Relaxed crystal structures

SrMo2O7 (P4/mbm), relaxed in r2SCAN:
{"group": "P4/mbm", "cell": {"a": 9.395, "c": 3.784}, "sites": [["Sr", "2a", 0, 0, 0], ["Mo", "4h", 0.1427, 0.6427, 0.5], ["O", "2c", 0, 0.5, 0.5], ["O", "4g", 0.1307, 0.6307, 0], ["O", "8j", 0.1067, 0.8261, 0.5]]}

SrMo2O7 (P1), relaxed in r2SCAN:
{"group": "P1", "cell": {"a": 5.412, "b": 5.264, "c": 10.067, "alpha": 90.84, "beta": 90.94, "gamma": 88.12}, "sites": [["Sr", "1a", 0.5, 0.5, 0], ["Sr", "1a", 0.0091, 0.5113, 0.3026], ["Mo", "1a", 0.0029, 0.0012, 0.022], ["Mo", "1a", 0.503, 0.0087, 0.2977], ["Mo", "1a", 0.2209, 0.2419, 0.6288], ["Mo", "1a", 0.7171, 0.7285, 0.6272], ["O", "1a", 0.2171, 0.8433, 0.9213], ["O", "1a", 0.7847, 0.1588, 0.9224], ["O", "1a", 0.1688, 0.235, 0.119], ["O", "1a", 0.8395, 0.7717, 0.116], ["O", "1a", 0.655, 0.2525, 0.2152], ["O", "1a", 0.3527, 0.7626, 0.2096], ["O", "1a", 0.725, 0.8587, 0.4047], ["O", "1a", 0.2809, 0.1526, 0.4069], ["O", "1a", 0.0122, 0.994, 0.6326], ["O", "1a", 0.5172, 0.0196, 0.6329], ["O", "1a", 0.9976, 0.498, 0.5597], ["O", "1a", 0.4925, 0.516, 0.5698], ["O", "1a", 0.2459, 0.3416, 0.789], ["O", "1a", 0.7394, 0.6568, 0.7903]]}

SrMo2O7 (P1), relaxed in r2SCAN:
{"group": "P1", "cell": {"a": 5.363, "b": 5.302, "c": 40.42, "alpha": 89.97, "beta": 90.09, "gamma": 89.64}, "sites": [["Sr", "1a", 0.5, 0.5, 0], ["Sr", "1a", 0.0009, 0.5, 0.0757], ["Sr", "1a", 0.0018, -0.0002, 0.1503], ["Sr", "1a", 0.5027, -0.0005, 0.2255], ["Sr", "1a", 0.5036, 0.4992, 0.3006], ["Sr", "1a", 0.0045, 0.4989, 0.3757], ["Sr", "1a", 0.0053, -0.0014, 0.4506], ["Sr", "1a", 0.5058, -0.003, 0.5264], ["Mo", "1a", 0.0003, 0.0003, 0.0043], ["Mo", "1a", 0.5009, 0, 0.0759], ["Mo", "1a", 0.5018, 0.4997, 0.1517], ["Mo", "1a", 0.0027, 0.4995, 0.2269], ["Mo", "1a", 0.0036, -0.0008, 0.3019], ["Mo", "1a", 0.5045, -0.0011, 0.3771], ["Mo", "1a", 0.5054, 0.4984, 0.4527], ["Mo", "1a", 0.0085, 0.4986, 0.5247], ["O", "1a", 0.2184, 0.8448, 0.9797], ["O", "1a", 0.7819, 0.1563, 0.9797], ["O", "1a", 0.1595, 0.2372, 0.0282], ["O", "1a", 0.8416, 0.7629, 0.0281], ["O", "1a", 0.6463, 0.2399, 0.0525], ["O", "1a", 0.3552, 0.76, 0.0525], ["O", "1a", 0.7333, 0.8586, 0.1013], ["O", "1a", 0.2692, 0.1412, 0.1013], ["O", "1a", 0.7421, 0.3615, 0.128], ["O", "1a", 0.2609, 0.6382, 0.128], ["O", "1a", 0.641, 0.7377, 0.1766], ["O", "1a", 0.3633, 0.2615, 0.1766], ["O", "1a", 0.1393, 0.7404, 0.203], ["O", "1a", 0.8656, 0.2587, 0.203], ["O", "1a", 0.24, 0.3586, 0.2517], ["O", "1a", 0.7661, 0.6401, 0.2517], ["O", "1a", 0.2429, 0.8603, 0.278], ["O", "1a", 0.7638, 0.1382, 0.278], ["O", "1a", 0.1428, 0.237, 0.3267], ["O", "1a", 0.8651, 0.7613, 0.3267], ["O", "1a", 0.6412, 0.2398, 0.3533], ["O", "1a", 0.3672, 0.7582, 0.3533], ["O", "1a", 0.7424, 0.858, 0.4018], ["O", "1a", 0.2673, 0.1397, 0.4018], ["O", "1a", 0.7411, 0.358, 0.4285], ["O", "1a", 0.2696, 0.6395, 0.4284], ["O", "1a", 0.6532, 0.7327, 0.4774], ["O", "1a", 0.3596, 0.2624, 0.4773], ["O", "1a", 0.1574, 0.7391, 0.5018], ["O", "1a", 0.8568, 0.2553, 0.5026], ["O", "1a", 0.2347, 0.3516, 0.5503], ["O", "1a", 0.7882, 0.6516, 0.5505], ["Mo", "1a", 0.2762, 0.2581, 0.6076], ["Mo", "1a", 0.7765, 0.7698, 0.6072], ["O", "1a", 1.0163, 0.0019, 0.5949], ["O", "1a", 0.5157, 1.0047, 0.5906], ["O", "1a", 0.0155, 0.5031, 0.6078], ["O", "1a", 0.5149, 0.504, 0.6051], ["O", "1a", 0.2808, 0.1906, 0.6486], ["O", "1a", 0.7573, 0.8237, 0.6483], ["Mo", "1a", 0.2276, 0.2596, 0.7065], ["Mo", "1a", 0.7275, 0.7481, 0.7066], ["O", "1a", 0.0309, 0.9908, 0.7036], ["O", "1a", 0.532, 0.0224, 0.7041], ["O", "1a", 1.0103, 0.499, 0.6933], ["O", "1a", 0.5093, 0.5146, 0.694], ["O", "1a", 0.2476, 0.3106, 0.7478], ["O", "1a", 0.7482, 0.698, 0.7479], ["Mo", "1a", 0.2855, 0.2478, 0.8063], ["Mo", "1a", 0.7877, 0.7664, 0.8059], ["O", "1a", 0.9913, 0.0128, 0.793], ["O", "1a", 0.4896, 0.9937, 0.7938], ["O", "1a", -0.0019, 0.5037, 0.8025], ["O", "1a", 0.4991, 0.5018, 0.8039], ["O", "1a", 0.2569, 0.1982, 0.8476], ["O", "1a", 0.7728, 0.8124, 0.8473], ["Mo", "1a", 0.2324, 0.2596, 0.9061], ["Mo", "1a", 0.7276, 0.7403, 0.9057], ["O", "1a", 0.0172, 1.0034, 0.9052], ["O", "1a", 0.5199, 0.0103, 0.9018], ["O", "1a", 1.0188, 0.5112, 0.8936], ["O", "1a", 0.5168, 0.5029, 0.8914], ["O", "1a", 0.2699, 0.3229, 0.9467], ["O", "1a", 0.727, 0.6808, 0.9467]]}

SrMo2O7 (P1), relaxed in r2SCAN:
{"group": "P1", "cell": {"a": 5.427, "b": 5.422, "c": 39.65, "alpha": 85.4, "beta": 91.73, "gamma": 89.33}, "sites": [["Sr", "1a", 0, 0.4625, 0.075], ["Sr", "1a", 0.0105, 0.9131, 0.1505], ["Sr", "1a", 0.5273, 0.8707, 0.2262], ["Sr", "1a", 0.5447, 0.3261, 0.3019], ["Sr", "1a", 0.0619, 0.2814, 0.3776], ["Sr", "1a", 0.0793, 0.7368, 0.4533], ["Sr", "1a", 0.5962, 0.6942, 0.5291], ["Sr", "1a", 0.607, 0.1438, 0.6043], ["Mo", "1a", 0.0768, -0.0425, 0.0078], ["Mo", "1a", 0.4967, 0.9718, 0.0744], ["Mo", "1a", 0.5115, 0.415, 0.1505], ["Mo", "1a", 0.0275, 0.3704, 0.2261], ["Mo", "1a", 0.0447, 0.826, 0.302], ["Mo", "1a", 0.5619, 0.7815, 0.3775], ["Mo", "1a", 0.5791, 0.2371, 0.4534], ["Mo", "1a", 0.0951, 0.1926, 0.5289], ["Mo", "1a", 0.1101, 0.6354, 0.6053], ["Mo", "1a", 0.5265, 0.6463, 0.6719], ["Mo", "1a", 0.2253, 0.8566, 0.7483], ["Mo", "1a", 0.7234, 0.3373, 0.7507], ["Mo", "1a", 0.4173, 0.7942, 0.839], ["Mo", "1a", 0.9181, 0.3095, 0.8405], ["Mo", "1a", 0.2473, 0.7287, 0.9294], ["Mo", "1a", 0.7463, 0.2444, 0.9306], ["O", "1a", 0.2695, 0.8159, 0.9752], ["O", "1a", 0.8661, 0.1041, 0.9726], ["O", "1a", 0.141, 0.231, 0.0256], ["O", "1a", 0.8549, 0.7838, 0.0284], ["O", "1a", 0.6352, 0.227, 0.0546], ["O", "1a", 0.3294, 0.7878, 0.0444], ["O", "1a", 0.7247, 0.7965, 0.0991], ["O", "1a", 0.2644, 0.084, 0.1], ["O", "1a", 0.7455, 0.2887, 0.1265], ["O", "1a", 0.2705, 0.5679, 0.1253], ["O", "1a", 0.6517, 0.6372, 0.1751], ["O", "1a", 0.3785, 0.1666, 0.1752], ["O", "1a", 0.1581, 0.6206, 0.2015], ["O", "1a", 0.8854, 0.1487, 0.2016], ["O", "1a", 0.2695, 0.2177, 0.251], ["O", "1a", 0.7968, 0.4943, 0.2509], ["O", "1a", 0.2752, 0.7021, 0.2771], ["O", "1a", 0.8028, 0.979, 0.2771], ["O", "1a", 0.187, 0.0471, 0.3266], ["O", "1a", 0.9136, 0.5758, 0.3266], ["O", "1a", 0.693, 0.0316, 0.3529], ["O", "1a", 0.4195, 0.5604, 0.3529], ["O", "1a", 0.8037, 0.6285, 0.4023], ["O", "1a", 0.3313, 0.9053, 0.4023], ["O", "1a", 0.8097, 0.1131, 0.4285], ["O", "1a", 0.3371, 0.3898, 0.4285], ["O", "1a", 0.7212, 0.4587, 0.4779], ["O", "1a", 0.4484, -0.0132, 0.478], ["O", "1a", 0.2282, 0.4411, 0.5042], ["O", "1a", 0.9547, -0.0298, 0.5043], ["O", "1a", 0.3361, 0.0398, 0.5541], ["O", "1a", 0.8613, 0.3187, 0.5529], ["O", "1a", 0.3424, 0.5243, 0.5796], ["O", "1a", 0.8818, 0.8106, 0.5807], ["O", "1a", 0.2721, 0.8214, 0.6355], ["O", "1a", 0.9694, 0.3812, 0.625], ["O", "1a", 0.745, 0.8294, 0.6522], ["O", "1a", 0.464, 0.3802, 0.6523], ["O", "1a", 0.7324, 0.4895, 0.7064], ["O", "1a", 0.3198, 0.7671, 0.7052], ["O", "1a", -0.0117, 0.6517, 0.7555], ["O", "1a", 0.4833, 0.5245, 0.7612], ["O", "1a", 1.0696, 0.1353, 0.7376], ["O", "1a", 0.5771, 0.0629, 0.7433], ["O", "1a", 0.3131, 0.8993, 0.794], ["O", "1a", 0.8604, 0.2559, 0.7946], ["O", "1a", 1.0716, 0.5877, 0.8353], ["O", "1a", 0.5738, 0.5261, 0.8307], ["O", "1a", 0.1549, 0.0952, 0.8489], ["O", "1a", 0.6528, 0.0007, 0.8442], ["O", "1a", 0.361, 0.7047, 0.8851], ["O", "1a", 0.8111, 0.336, 0.8851], ["O", "1a", 0.1018, 0.4462, 0.9353], ["O", "1a", 0.5974, 0.5116, 0.9416], ["O", "1a", 1.0041, -0.0707, 0.9185], ["O", "1a", 0.5041, 0.0465, 0.9249]]}

SrMo2O7 (P-1), relaxed in r2SCAN:
{"group": "P-1", "cell": {"a": 5.573, "b": 10.542, "c": 9.823, "alpha": 91.93, "beta": 90.04, "gamma": 89.59}, "sites": [["Sr", "2i", 0.7464, 0.2566, 0.1437], ["Sr", "2i", 0.7609, 0.7588, 0.1591], ["Mo", "2i", 0.2444, 0.01, 0.1534], ["Mo", "2i", 0.2478, 0.4979, 0.1457], ["Mo", "2i", 0.9133, 0.1353, 0.4752], ["Mo", "2i", 0.4145, 0.364, 0.4783], ["O", "2i", 0.3772, 0.1309, 0.0576], ["O", "2i", 0.112, 0.8865, 0.0513], ["O", "2i", 0.0132, 0.0824, 0.2619], ["O", "2i", 0.4812, 0.9467, 0.2415], ["O", "2i", 0.4032, 0.6165, 0.0548], ["O", "2i", 0.1005, 0.3777, 0.0454], ["O", "2i", 0.0205, 0.5683, 0.2399], ["O", "2i", 0.4495, 0.4153, 0.2575], ["O", "2i", 0.2195, 0.0161, 0.508], ["O", "2i", 0.7192, 0.4838, 0.4898], ["O", "2i", 0.6783, 0.2341, 0.4031], ["O", "2i", 0.172, 0.2657, 0.4217], ["O", "2i", 0.9353, 0.186, 0.6418], ["O", "2i", 0.4611, 0.3134, 0.6399]]}

SrMo2O7 (Ama2), relaxed in r2SCAN:
{"group": "Ama2", "cell": {"a": 7.36, "b": 11.92, "c": 7.675}, "sites": [["Sr", "4b", 0.25, 0.2117, 0], ["Mo", "4a", 0, 0, 0.2926], ["Mo", "4b", 0.25, 0.3069, 0.5239], ["O", "4b", 0.25, 0.0376, 0.235], ["O", "4b", 0.25, 0.1963, 0.672], ["O", "4b", 0.25, 0.2652, 0.308], ["O", "8c", 0.0457, 0.3866, 0.5611], ["O", "8c", 0.0527, 0.3892, 0.9272]]}

SrMo2O7 (Pa-3), relaxed in r2SCAN:
{"group": "Pa-3", "cell": {"a": 9.986}, "sites": [["Sr", "4a", 0, 0, 0], ["Mo", "8c", 0.3913, 0.3913, 0.3913], ["O", "4b", 0.5, 0.5, 0.5], ["O", "24d", 0.0654, 0.7248, 0.4138]]}

SrMo2O7 (Cmc21), relaxed in r2SCAN:
{"group": "Cmc2_1", "cell": {"a": 3.836, "b": 25.144, "c": 5.614}, "sites": [["Sr", "4a", 0, 0.3186, 0.3], ["Mo", "4a", 0.5, 0.3354, 0.7706], ["Mo", "4a", 0.5, 0.449, 0.2711], ["O", "4a", 0, 0.3434, 0.789], ["O", "4a", 0, 0.4455, 0.3204], ["O", "4a", 0.5, 0.2789, 0.5871], ["O", "4a", 0.5, 0.3028, 0.0571], ["O", "4a", 0.5, 0.3822, 0.5062], ["O", "4a", 0.5, 0.4058, 1.028], ["O", "4a", 0.5, 0.5098, 0.1195]]}

SrMo2O7 (P1), no spin, relaxed in r2SCAN:
{"group": "P1", "cell": {"a": 5.42, "b": 5.446, "c": 20.528, "alpha": 96.1, "beta": 92.87, "gamma": 88.89}, "sites": [["Sr", "1a", 0.007, 0.565, 0.1447], ["Sr", "1a", 0.028, 0.1178, 0.2908], ["Sr", "1a", 0.5541, 0.1808, 0.4376], ["Sr", "1a", 0.5751, 0.7328, 0.5833], ["Mo", "1a", 0.0756, 0.9702, 0.0157], ["Mo", "1a", 0.5045, 0.073, 0.143], ["Mo", "1a", 0.5289, 0.6205, 0.2911], ["Mo", "1a", 0.0532, 0.6781, 0.4369], ["Mo", "1a", 0.0775, 0.2253, 0.5853], ["Mo", "1a", 0.503, 0.3269, 0.7137], ["Mo", "1a", 0.2002, 0.643, 0.8602], ["Mo", "1a", 0.6992, 0.1372, 0.8692], ["O", "1a", 0.1443, 0.2663, 0.0498], ["O", "1a", 0.8539, 0.8264, 0.055], ["O", "1a", 0.6404, 0.3018, 0.1057], ["O", "1a", 0.3335, 0.8482, 0.085], ["O", "1a", 0.7351, 0.9322, 0.1914], ["O", "1a", 0.2746, 0.2186, 0.1927], ["O", "1a", 0.7604, 0.4618, 0.2445], ["O", "1a", 0.2842, 0.7377, 0.2419], ["O", "1a", 0.6713, 0.8759, 0.3384], ["O", "1a", 0.4001, 0.4058, 0.3387], ["O", "1a", 0.9106, 0.4228, 0.3897], ["O", "1a", 0.1821, 0.8924, 0.3892], ["O", "1a", 0.8218, 0.8368, 0.4835], ["O", "1a", 0.2979, 0.5606, 0.486], ["O", "1a", 0.846, 0.3665, 0.5371], ["O", "1a", 0.3074, 0.0797, 0.5353], ["O", "1a", 0.9402, 0.9978, 0.6228], ["O", "1a", 0.2427, 0.4519, 0.6434], ["O", "1a", 0.438, 0.035, 0.6763], ["O", "1a", 0.7203, 0.4778, 0.6751], ["O", "1a", 0.7054, 0.222, 0.7821], ["O", "1a", 0.3014, 0.5027, 0.7776], ["O", "1a", 0.9863, 0.4269, 0.875], ["O", "1a", 0.4848, 0.3662, 0.8925], ["O", "1a", 0.0171, 0.8861, 0.8368], ["O", "1a", 0.5236, 0.8716, 0.8542], ["O", "1a", 0.2512, 0.788, 0.9499], ["O", "1a", 0.855, 0.0795, 0.9487]]}
